Relaxed structures from a DFT study of Rh on Co's site in CoSi2 (Fm-3m)

They can include metastable forms and reference structures, such as a clean host or a free molecule. Learned potentials proposed many of the starting structures, and made any amorphous part.

A periodic cell (Co31RhSi64), relaxed in PBEsol:
96
Lattice="0 -10.6246 0 -10.6246 0 0 0 0 -10.6246" pbc="T T T"
Si -9.235 -9.363 -9.361
Si -1.393 -9.362 -9.361
Si -9.234 -6.578 -9.362
Si -1.393 -6.578 -9.361
Si -6.632 -9.303 -9.301
Si -3.996 -9.303 -9.301
Si -6.632 -6.639 -9.301
Si -3.996 -6.639 -9.301
Si -9.295 -3.976 -9.301
Si -6.637 -3.982 -9.302
Si -3.99 -3.981 -9.302
Si -1.334 -3.976 -9.301
Si -9.294 -1.34 -9.301
Si -6.637 -1.335 -9.302
Si -3.991 -1.335 -9.302
Si -1.334 -1.34 -9.302
Co -5.314 -7.971 -7.97
Rh -0.001 -7.969 -7.969
Co -7.957 -5.301 -7.969
Co -2.671 -5.301 -7.969
Co -5.314 -2.659 -7.969
Co -0.002 -2.658 -7.969
Co -7.957 -0.015 -7.969
Co -2.671 -0.015 -7.969
Si -9.235 -9.363 -6.577
Si -1.393 -9.362 -6.578
Si -6.632 -9.303 -6.638
Si -3.996 -9.303 -6.638
Si -9.234 -6.578 -6.577
Si -6.632 -6.639 -6.638
Si -3.996 -6.639 -6.638
Si -1.394 -6.578 -6.578
Si -9.295 -3.976 -6.637
Si -6.637 -3.982 -6.636
Si -3.991 -3.981 -6.637
Si -1.334 -3.976 -6.637
Si -9.295 -1.341 -6.637
Si -6.637 -1.335 -6.637
Si -3.991 -1.335 -6.637
Si -1.334 -1.34 -6.637
Co -7.958 -7.971 -5.301
Co -2.671 -7.97 -5.301
Co -5.314 -5.311 -5.309
Co -0.002 -5.301 -5.3
Co -7.967 -2.658 -5.309
Co -2.662 -2.658 -5.309
Co -5.315 -0.006 -5.31
Co -0.002 -0.015 -5.3
Si -9.294 -9.303 -3.975
Si -6.638 -9.303 -3.98
Si -3.991 -9.303 -3.981
Si -1.334 -9.303 -3.975
Si -9.295 -6.639 -3.975
Si -6.637 -6.638 -3.98
Si -3.991 -6.638 -3.98
Si -1.334 -6.639 -3.975
Si -9.294 -3.982 -3.98
Si -6.641 -3.986 -3.984
Si -3.987 -3.986 -3.984
Si -1.335 -3.981 -3.98
Si -9.294 -1.335 -3.98
Si -6.641 -1.331 -3.984
Si -3.987 -1.331 -3.984
Si -1.335 -1.335 -3.98
Co -5.314 -7.971 -2.657
Co -0.002 -7.971 -2.657
Co -7.966 -5.311 -2.657
Co -2.661 -5.311 -2.657
Co -5.314 -2.658 -2.657
Co -0.002 -2.659 -2.657
Co -7.967 -0.006 -2.657
Co -2.662 -0.005 -2.657
Si -9.295 -9.303 -1.339
Si -6.637 -9.303 -1.334
Si -3.991 -9.303 -1.333
Si -1.334 -9.302 -1.339
Si -9.295 -6.639 -1.339
Si -6.637 -6.638 -1.333
Si -3.99 -6.638 -1.334
Si -1.333 -6.639 -1.339
Si -9.293 -3.982 -1.334
Si -6.641 -3.986 -1.33
Si -3.987 -3.986 -1.33
Si -1.335 -3.981 -1.334
Si -9.294 -1.335 -1.334
Si -6.641 -1.331 -1.33
Si -3.987 -1.331 -1.33
Si -1.334 -1.335 -1.334
Co -7.957 -7.97 -0.014
Co -2.67 -7.97 -0.014
Co -5.314 -5.311 -0.004
Co -0.001 -5.301 -0.015
Co -7.966 -2.658 -0.004
Co -2.662 -2.658 -0.005
Co -5.314 -0.006 -0.004
Co -0.002 -0.015 -0.014
